Relaxed surfaces of C3Ti4Cd2 (P-3m1)

Miller indices refer to the conventional cell with roughly a = 3.1 Å, c = 14.5 Å. A slab's termination, or an adsorbate's site, needn't be the most stable one. Unless it was free, the lattice is the bulk crystal's, which may come from another functional.

A (0001) slab (3 C, 2 Cd and 4 Ti atoms), relaxed in r2SCAN:
9
Lattice="3.0934 0 0 -1.5467 2.679 0 0 0 26.7358" pbc="T T F"
Cd 1.547 0.893 7.333
Ti 0 0 9.787
C 0 1.786 10.813
Ti 1.547 0.893 12.175
C 0 0 13.368
Ti 0 1.786 14.561
C 1.547 0.893 15.923
Ti 0 0 16.949
Cd 0 1.786 19.403

A (01-13) slab (15 C, 10 Cd and 20 Ti atoms), relaxed in r2SCAN:
45
Lattice="3.0934 0 0 -1.5467 16.6604 0 0 0 25.327" pbc="T T F"
Cd 1.547 7.038 7.503
Ti 0 9.731 7.51
C 1.547 11.008 7.619
Ti 0 12.609 7.974
C 1.547 14.056 7.999
Cd 0 4.399 8.063
C 0 0.433 8.291
Ti 0 15.498 8.297
Ti 1.547 1.736 8.523
Ti 1.547 10.9 9.763
C 0 12.271 10.05
Cd 0 8.31 10.061
Ti 1.547 13.845 10.209
C 0 15.349 10.356
Ti 0 0.154 10.534
Cd 1.547 5.701 10.469
C 1.547 1.786 10.594
Ti 0 3.116 10.859
Ti 0 12.205 12.12
C 1.547 13.556 12.4
Cd 1.547 9.645 12.469
Ti 0 15.171 12.499
C 0 0 12.664
Ti 1.547 1.489 12.829
C 0 3.105 12.927
Cd 0 7.015 12.858
Ti 1.547 4.455 13.207
Ti 1.547 13.545 14.468
C 0 14.875 14.733
Ti 1.547 16.506 14.793
Cd 0 10.959 14.858
C 1.547 1.311 14.971
Ti 0 2.816 15.118
C 1.547 4.39 15.277
Cd 1.547 8.35 15.266
Ti 0 5.76 15.564
Ti 0 14.924 16.804
Ti 1.547 1.162 17.03
C 1.547 16.227 17.036
C 0 2.604 17.328
Cd 1.547 12.261 17.264
Ti 1.547 4.051 17.353
C 0 5.653 17.708
Ti 1.547 6.929 17.817
Cd 0 9.622 17.824

A (01-12) slab (15 C, 10 Cd and 20 Ti atoms), relaxed in r2SCAN:
45
Lattice="3.0934 0 0 0 15.5462 0 0 0 27.3222" pbc="T T F"
Cd 1.547 7.863 7.364
Ti 0 10.418 7.562
C 1.547 11.661 7.824
Ti 0 13.18 8.421
C 1.547 14.6 8.662
Ti 0 0.429 9.173
C 1.547 1.998 9.402
Cd 1.547 5.873 9.707
Ti 0 3.253 9.82
Cd 0 8.624 9.937
Ti 1.547 11.224 9.934
C 0 12.533 10.426
Ti 1.547 14.054 10.819
C 0 15.519 11.186
Ti 1.547 1.393 11.576
C 0 2.989 11.882
Ti 1.547 4.261 12.339
Cd 0 6.85 12.333
Cd 1.547 9.573 12.448
Ti 0 12.153 12.463
C 1.547 13.446 12.938
Ti 0 15.027 13.276
C 1.547 0.923 13.661
Ti 0 2.365 14.046
C 1.547 3.947 14.384
Ti 0 5.24 14.86
Cd 1.547 7.82 14.874
Cd 0 10.543 14.989
Ti 1.547 13.132 14.983
C 0 14.404 15.44
Ti 1.547 0.453 15.746
C 0 1.874 16.136
Ti 1.547 3.338 16.504
C 0 4.86 16.896
Ti 1.547 6.168 17.388
Cd 0 8.768 17.385
Ti 0 14.14 17.502
Cd 1.547 11.52 17.615
C 1.547 15.394 17.92
Ti 0 1.417 18.149
C 1.547 2.793 18.66
Ti 0 4.213 18.901
C 1.547 5.732 19.498
Ti 0 6.975 19.76
Cd 1.547 9.53 19.959

A (01-11) slab (12 C, 8 Cd and 16 Ti atoms), relaxed in r2SCAN with the first 16 atoms held:
36
Lattice="3.0934 0 0 -1.5467 14.8376 0 0 0 27.0204" pbc="T T F"
Ti 1.547 4.004 11.328
Ti 1.547 13.988 11.311
Cd 0 6.564 11.765
C 1.547 0.484 11.974
Cd 1.547 9.241 12.182
Ti 0 1.817 12.637
Ti 0 11.801 12.62
C 1.547 3.312 13.27
C 1.547 12.977 13.312
Ti 0 14.471 13.946
Ti 0 4.488 13.963
Cd 1.547 7.048 14.4
C 0 0.967 14.609
Cd 0 9.725 14.817
Ti 1.547 2.301 15.272
Ti 1.547 12.285 15.255
Ti 0 10.964 7.626
C 1.547 12.164 7.964
Ti 0 13.568 8.823
C 0 0.089 9.317
Cd 0 8.775 9.626
Ti 1.547 11.339 9.975
Ti 1.547 1.358 10.092
C 0 2.851 10.641
C 0 12.557 10.682
C 0 3.724 15.914
C 0 13.446 15.927
Ti 0 0.089 16.481
Ti 1.547 4.9 16.647
Cd 0 7.38 17.011
C 1.547 1.347 17.267
Cd 1.547 9.955 17.454
Ti 0 2.693 17.771
C 1.547 4.084 18.631
Ti 0 5.26 19.113
Cd 1.547 7.735 19.694

A (10-10) slab (12 C, 8 Cd and 16 Ti atoms), relaxed in r2SCAN:
36
Lattice="3.0934 0 0 0 14.5937 0 0 0 28.095" pbc="T T F"
Ti 0 10.927 7.715
C 1.547 12.024 8.282
Cd 0 8.465 9.228
Ti 0 13.259 9.363
C 1.547 14.509 10.044
Ti 1.547 10.898 10.148
Cd 0 6.025 10.788
Ti 0 1.049 10.98
C 0 11.986 11.045
C 1.547 2.442 11.699
Ti 1.547 13.29 11.913
Cd 1.547 8.584 11.961
Ti 0 3.511 12.478
C 0 14.548 12.732
Ti 0 10.972 12.858
Cd 1.547 5.998 13.476
Ti 1.547 1.185 13.558
C 1.547 12.023 13.72
C 0 2.571 14.375
Ti 0 13.408 14.537
Cd 0 8.596 14.619
Ti 1.547 3.622 15.237
C 1.547 0.046 15.363
Ti 1.547 11.083 15.617
Cd 0 6.01 16.134
Ti 0 1.304 16.182
C 0 12.152 16.396
C 1.547 2.607 17.05
Ti 1.547 13.545 17.115
Cd 1.547 8.568 17.307
Ti 0 3.696 17.947
C 0 0.084 18.051
Ti 1.547 1.335 18.732
Cd 1.547 6.128 18.867
C 0 2.57 19.813
Ti 1.547 3.666 20.38

A (20-21) slab (24 C, 16 Cd and 32 Ti atoms), relaxed in r2SCAN:
72
Lattice="3.0934 0 0 1.5467 29.3101 0 0 0 30.027" pbc="T T F"
Ti 3.093 10.79 7.743
C 1.547 11.821 8.423
Ti 3.093 25.332 9.035
Cd 3.093 8.255 9.167
Ti 3.093 12.961 9.599
C 1.547 26.379 9.691
Ti 1.547 10.535 10.192
Cd 3.093 22.762 10.334
C 1.547 14.148 10.382
Ti 3.093 27.519 10.87
C 3.093 11.549 11.169
Ti 3.093 15.2 11.408
Ti 1.547 25.103 11.458
Cd 3.093 20.184 11.643
Cd 1.547 7.987 11.729
C 1.547 28.709 11.653
Ti 1.547 12.777 12.145
C 1.547 16.532 12.239
C 3.093 26.113 12.443
Ti 1.547 0.45 12.676
Cd 1.547 5.411 12.919
Ti 3.093 10.376 12.882
C 3.093 13.966 13.062
Ti 3.093 17.534 13.103
Cd 1.547 22.646 13.064
Ti 1.547 27.343 13.417
C 3.093 1.776 13.51
C 1.547 11.359 13.832
Ti 1.547 15.126 13.987
Ti 3.093 24.954 14.165
Cd 1.547 19.935 14.316
C 3.093 28.53 14.336
Ti 1.547 2.773 14.375
Cd 3.093 7.919 14.458
Ti 3.093 12.683 14.764
C 3.093 16.443 14.914
C 1.547 25.931 15.113
Ti 3.093 0.38 15.263
Cd 3.093 5.145 15.569
Ti 1.547 10.291 15.652
C 1.547 13.844 15.691
Cd 3.093 22.438 15.711
Ti 1.547 17.42 15.862
Ti 3.093 27.247 16.04
C 1.547 1.704 16.195
C 3.093 11.287 16.517
Ti 3.093 15.031 16.61
Ti 1.547 24.84 16.924
Cd 3.093 19.727 16.963
C 1.547 28.407 16.965
Ti 3.093 2.687 17.145
Cd 1.547 7.652 17.108
Ti 1.547 12.613 17.351
C 1.547 16.26 17.584
C 3.093 25.841 17.788
Ti 1.547 0.286 17.882
Cd 1.547 5.077 18.298
C 3.093 13.665 18.374
Cd 1.547 22.19 18.385
Ti 3.093 17.27 18.569
Ti 1.547 27.173 18.619
C 3.093 1.514 18.858
Ti 1.547 14.855 19.157
C 3.093 28.226 19.645
Cd 1.547 19.612 19.693
Ti 1.547 2.529 19.835
C 3.093 15.995 20.336
Ti 3.093 0.103 20.428
Cd 3.093 4.808 20.86
Ti 1.547 17.041 20.992
C 1.547 1.242 21.604
Ti 3.093 2.274 22.284

A (02-21) slab (24 C, 16 Cd and 32 Ti atoms), relaxed in r2SCAN with the first 38 atoms held:
72
Lattice="3.0934 0 0 -1.5467 29.3101 0 0 0 28.7185" pbc="T T F"
Ti 1.547 13.754 11.578
Ti 0 1.513 11.805
Cd 1.547 8.948 12.019
Ti 0 18.586 12.031
C 1.547 27.1 12.147
C 0 15.022 12.358
C 1.547 2.945 12.57
Ti 0 11.458 12.686
Cd 1.547 21.097 12.698
Ti 0 28.531 12.912
Ti 1.547 16.291 13.139
Ti 0 4.054 13.365
Cd 0 23.726 13.353
C 1.547 12.567 13.481
C 0 0.49 13.692
C 0 17.723 13.904
Cd 1.547 6.564 14.032
Ti 1.547 26.236 14.019
Ti 0 13.999 14.246
Ti 1.547 1.758 14.473
Cd 0 9.193 14.687
Ti 1.547 18.831 14.699
C 0 27.345 14.814
C 1.547 15.267 15.026
C 0 3.19 15.238
Ti 1.547 11.703 15.353
Cd 0 21.342 15.365
Ti 1.547 28.776 15.58
Ti 0 16.536 15.807
Ti 1.547 4.299 16.033
Cd 1.547 23.97 16.021
C 0 12.812 16.148
C 1.547 0.735 16.36
C 1.547 17.967 16.572
Cd 0 6.809 16.699
Ti 0 26.481 16.687
Ti 1.547 14.244 16.914
Ti 0 2.003 17.14
Ti 0 11.091 7.621
C 1.547 12.246 8.079
Ti 1.547 25.795 8.961
Ti 0 13.563 9.065
Cd 0 8.736 9.384
C 0 26.959 9.408
C 1.547 14.87 9.679
Ti 1.547 11.237 10.012
Ti 1.547 28.28 10.384
Ti 0 16.064 10.563
Cd 1.547 23.444 10.75
C 0 12.388 10.821
C 1.547 0.301 10.971
C 1.547 17.5 11.246
Cd 0 6.392 11.34
Ti 0 25.968 11.34
Cd 1.547 9.365 17.378
Ti 0 19.056 17.404
C 1.547 27.583 17.463
C 0 15.445 17.747
C 1.547 3.37 17.897
Cd 1.547 21.493 18.004
Ti 0 29.007 18.153
Ti 1.547 16.769 18.338
Ti 0 4.521 18.707
Cd 0 24.018 18.689
C 0 0.892 19.041
Cd 1.547 7.023 19.337
C 0 18.07 19.313
Ti 1.547 2.195 19.654
Ti 1.547 19.201 19.898
C 0 3.516 20.64
Cd 0 21.608 20.714
Ti 1.547 4.67 21.097

A (10-12) slab (15 C, 10 Cd and 20 Ti atoms), relaxed in r2SCAN with the first 29 atoms held:
45
Lattice="3.0934 0 0 0 15.5462 0 0 0 32.2561" pbc="T T F"
Ti 0 13.587 12.347
Ti 0 8.493 12.38
Ti 1.547 11.042 12.364
Cd 0 5.588 13.216
C 1.547 9.154 13.573
C 0 11.853 13.613
C 1.547 14.552 13.653
Cd 0 2.571 14.011
Ti 0 15.213 14.847
Ti 1.547 7.57 14.895
Ti 0 10.119 14.879
Ti 1.547 12.664 14.862
Cd 1.547 4.665 15.731
C 0 8.23 16.088
C 1.547 10.93 16.128
C 0 13.629 16.168
Cd 1.547 1.648 16.526
Ti 0 6.647 17.409
Ti 1.547 9.195 17.394
Ti 0 11.741 17.377
Ti 1.547 14.289 17.362
Cd 0 3.742 18.245
C 1.547 7.307 18.603
C 0 10.006 18.643
C 1.547 12.706 18.683
Cd 0 0.725 19.04
Ti 0 8.272 19.909
Ti 1.547 10.817 19.892
Ti 0 13.366 19.876
Ti 0 10.298 7.634
Cd 0 7.411 8.439
C 1.547 11.148 8.542
Ti 1.547 9.432 9.883
Ti 0 11.93 9.983
Cd 1.547 6.44 10.793
C 0 10.136 11.097
C 1.547 12.869 11.08
C 1.547 8.99 21.176
C 0 11.723 21.159
Cd 1.547 15.42 21.463
Ti 0 9.93 22.273
Ti 1.547 12.427 22.373
C 1.547 10.711 23.715
Cd 0 14.448 23.817
Ti 0 11.561 24.622

A (30-31) slab (36 C, 24 Cd and 48 Ti atoms), relaxed in r2SCAN:
108
Lattice="3.0934 0 0 1.5467 43.8631 0 0 0 30.2898" pbc="T T F"
Ti 3.093 10.804 7.739
C 1.547 11.858 8.383
Ti 3.093 25.446 8.604
Cd 3.093 8.317 9.244
C 1.547 26.509 9.233
Ti 3.093 13.036 9.52
Ti 3.093 39.971 9.51
Cd 3.093 22.903 9.967
C 1.547 41.035 10.136
Ti 1.547 10.63 10.193
C 1.547 14.249 10.265
Ti 3.093 27.678 10.386
Cd 3.093 37.444 10.885
Ti 1.547 25.273 11.028
C 3.093 11.677 11.136
C 1.547 28.885 11.144
Ti 3.093 15.335 11.256
Cd 3.093 20.347 11.343
Ti 3.093 42.21 11.279
Cd 1.547 8.133 11.81
Ti 1.547 39.816 11.942
C 1.547 16.694 12.043
C 3.093 26.305 11.988
C 1.547 43.425 12.024
Ti 1.547 12.936 12.071
Ti 3.093 29.959 12.147
Cd 3.093 34.919 12.269
Cd 1.547 22.846 12.688
Ti 3.093 10.56 12.885
C 3.093 14.155 12.948
Ti 3.093 17.724 12.873
Ti 1.547 27.554 12.935
C 3.093 40.855 12.895
Ti 1.547 0.644 13.012
C 1.547 31.305 12.952
Cd 1.547 5.604 13.092
Cd 1.547 37.414 13.623
Ti 3.093 25.18 13.733
C 3.093 1.996 13.802
C 1.547 11.574 13.803
Ti 1.547 15.345 13.835
C 3.093 28.759 13.829
Ti 3.093 32.323 13.797
Ti 1.547 42.115 13.831
Cd 1.547 20.162 14.014
Cd 3.093 8.157 14.538
Ti 1.547 3.02 14.634
Ti 3.093 12.928 14.69
C 3.093 16.69 14.72
C 1.547 26.177 14.659
Ti 1.547 29.938 14.73
Ti 3.093 39.751 14.654
C 3.093 43.331 14.71
Cd 1.547 34.748 14.954
Cd 3.093 22.7 15.335
Ti 3.093 0.657 15.599
C 1.547 14.117 15.579
Ti 1.547 17.696 15.635
Ti 3.093 27.51 15.56
C 3.093 31.271 15.631
C 1.547 40.757 15.57
Ti 1.547 10.565 15.656
Cd 3.093 5.427 15.751
Cd 3.093 37.286 16.276
C 1.547 2.011 16.487
C 3.093 11.589 16.488
Ti 3.093 15.333 16.459
Ti 1.547 25.125 16.493
C 1.547 28.689 16.461
Ti 3.093 42.103 16.455
Ti 1.547 32.268 16.557
Cd 3.093 20.034 16.667
Cd 1.547 7.981 17.198
Ti 1.547 12.94 17.277
C 3.093 26.143 17.337
C 1.547 43.293 17.341
Ti 3.093 3.025 17.405
C 1.547 16.593 17.394
Ti 3.093 29.894 17.354
Ti 1.547 39.724 17.416
Cd 3.093 34.601 17.601
Cd 1.547 22.529 18.021
Ti 1.547 27.489 18.142
Ti 1.547 0.648 18.219
C 3.093 40.754 18.247
C 3.093 14.023 18.266
Ti 3.093 17.632 18.347
C 1.547 31.143 18.301
Cd 1.547 5.452 18.48
Cd 1.547 37.101 18.947
Ti 1.547 15.238 19.011
Ti 1.547 42.113 19.034
C 3.093 28.563 19.146
C 3.093 1.908 19.154
Ti 3.093 32.175 19.262
Cd 1.547 20.004 19.405
Ti 1.547 29.77 19.904
C 3.093 43.199 20.025
Ti 1.547 2.954 20.097
C 3.093 16.412 20.154
Cd 1.547 34.545 20.322
Ti 3.093 0.548 20.769
Ti 1.547 17.477 20.779
Cd 3.093 5.267 21.045
C 3.093 30.939 21.056
Ti 1.547 32.002 21.686
C 1.547 1.727 21.907
Ti 3.093 2.781 22.551

A (03-31) slab (36 C, 24 Cd and 48 Ti atoms), relaxed in r2SCAN with the first 64 atoms held:
108
Lattice="3.0934 0 0 -1.5467 43.8631 0 0 0 29.4154" pbc="T T F"
C 0 29.46 11.588
Ti 1.547 13.649 11.661
C 1.547 41.538 11.744
Ti 0 25.888 11.807
Cd 1.547 8.833 11.956
Cd 1.547 35.521 12.112
C 1.547 2.816 12.324
Ti 0 18.466 12.261
Ti 1.547 30.704 12.407
C 0 14.894 12.479
C 1.547 26.972 12.635
Ti 0 42.946 12.552
Ti 0 11.321 12.698
Cd 0 38.129 12.847
Cd 1.547 20.955 13.003
Ti 0 3.9 13.152
C 0 32.112 13.215
Ti 1.547 16.138 13.298
C 0 0.327 13.371
Ti 0 28.38 13.444
C 1.547 12.405 13.526
Ti 1.547 40.618 13.589
Cd 0 23.563 13.738
Cd 1.547 6.388 13.895
Ti 1.547 33.196 14.043
C 0 17.546 14.106
Ti 1.547 1.572 14.189
Ti 0 13.813 14.335
C 1.547 29.624 14.262
C 0 41.702 14.418
Ti 1.547 26.052 14.481
Cd 0 8.996 14.63
Cd 0 35.685 14.786
Ti 1.547 18.63 14.935
C 0 2.979 14.998
Ti 0 30.868 15.081
C 1.547 15.057 15.153
Ti 1.547 43.11 15.226
C 0 27.136 15.309
Ti 1.547 11.485 15.372
Cd 1.547 38.293 15.521
Cd 0 21.119 15.677
Ti 1.547 4.063 15.826
C 1.547 32.276 15.889
C 1.547 0.491 16.045
Ti 0 16.302 15.972
Ti 1.547 28.543 16.118
C 0 12.569 16.2
Ti 0 40.782 16.263
Cd 1.547 23.726 16.412
Cd 0 6.552 16.568
Ti 0 33.36 16.717
C 1.547 17.709 16.78
Ti 0 1.735 16.863
C 0 29.787 16.936
Ti 1.547 13.977 17.009
C 1.547 41.866 17.092
Ti 0 26.215 17.155
Cd 1.547 9.16 17.304
Cd 1.547 35.849 17.46
Ti 0 18.793 17.609
C 1.547 3.143 17.672
C 0 15.221 17.827
Ti 1.547 31.032 17.755
Ti 0 11.109 7.622
C 1.547 12.25 8.117
Ti 1.547 40.366 8.509
C 0 41.505 9.007
Ti 0 13.536 9.143
Cd 0 8.703 9.314
Ti 1.547 25.761 9.414
C 1.547 14.824 9.796
C 0 26.911 9.893
Ti 1.547 11.183 10.018
Ti 1.547 42.798 10.037
Cd 1.547 37.946 10.212
C 1.547 0.224 10.684
Ti 0 15.989 10.716
C 0 12.308 10.862
Ti 1.547 28.191 10.917
Ti 0 40.436 10.902
Cd 1.547 23.373 11.14
Cd 0 6.298 11.2
C 1.547 17.404 11.444
Ti 0 1.411 11.606
Ti 0 43.27 17.809
C 1.547 27.293 17.963
Cd 0 38.383 18.216
Cd 1.547 21.208 18.31
Ti 0 4.244 18.514
Ti 1.547 16.493 18.498
C 0 32.375 18.553
C 0 0.594 18.731
Ti 0 28.695 18.696
Cd 0 23.714 19.092
Cd 1.547 6.735 19.204
Ti 1.547 1.882 19.379
Ti 1.547 33.5 19.397
C 0 17.766 19.505
C 1.547 29.862 19.621
Ti 1.547 18.878 20.123
Cd 0 35.982 20.104
Ti 0 31.146 20.273
C 0 3.175 20.409
Ti 1.547 4.314 20.907
Cd 0 21.251 21.029
C 1.547 32.436 21.299
Ti 0 33.576 21.793

A (10-11) slab (12 C, 8 Cd and 16 Ti atoms), relaxed in r2SCAN with the first 20 atoms held:
36
Lattice="3.0934 0 0 1.5467 14.8376 0 0 0 29.1672" pbc="T T F"
Ti 1.547 0.044 11.725
Ti 1.547 12.375 12.173
Cd 1.547 4.79 12.596
Ti 3.093 9.866 12.62
C 3.093 1.216 12.848
C 3.093 13.386 13.266
C 1.547 10.72 13.684
Ti 1.547 2.069 13.912
Cd 3.093 7.145 13.936
Ti 1.547 14.398 14.36
Ti 3.093 11.892 14.808
Cd 3.093 4.307 15.231
Ti 1.547 9.383 15.255
C 1.547 0.732 15.483
C 1.547 12.903 15.901
C 3.093 10.236 16.319
Ti 3.093 1.585 16.547
Cd 1.547 6.661 16.571
Ti 3.093 13.914 16.995
Ti 1.547 11.408 17.443
Ti 3.093 10.86 7.621
C 1.547 11.836 8.391
Cd 3.093 8.154 8.826
Ti 3.093 12.835 9.678
Ti 1.547 10.345 9.998
C 1.547 13.954 10.601
C 3.093 11.252 11.074
Cd 1.547 7.529 11.31
Cd 1.547 3.923 17.857
C 3.093 0.2 18.093
C 3.093 12.336 18.566
Ti 1.547 1.107 19.17
Ti 1.547 13.454 19.49
Cd 3.093 3.298 20.341
C 3.093 14.453 20.777
Ti 3.093 0.592 21.547
